Relaxed crystal structures

Ag2O (Fm-3m), relaxed in r2SCAN:
{"group": "Fm-3m", "cell": {"a": 5.707}, "sites": [["Ag", "8c", 0.25, 0.25, 0.25], ["O", "4a", 0, 0, 0]]}

Ag8O3 (P-3m1), relaxed in r2SCAN:
{"group": "P-3m1", "cell": {"a": 6.236, "c": 4.902}, "sites": [["Ag", "6i", 0.1553, 0.8447, 0.2731], ["Ag", "2d", "1/3", "2/3", 0.6955], ["O", "3e", 0.5, 0, 0]]}

Ag2O (I41/amd), relaxed in r2SCAN:
{"group": "I4_1/amd", "origin": 1, "cell": {"a": 4.333, "c": 9.618}, "sites": [["O", "4a", 0, 0, 0], ["Ag", "8e", 0, 0, 0.2695]]}

Ag2O (P42/mnm), relaxed in r2SCAN:
{"group": "P4_2/mnm", "cell": {"a": 5.575, "c": 3.044}, "sites": [["Ag", "4f", 0.277, 0.277, 0], ["O", "2a", 0, 0, 0]]}
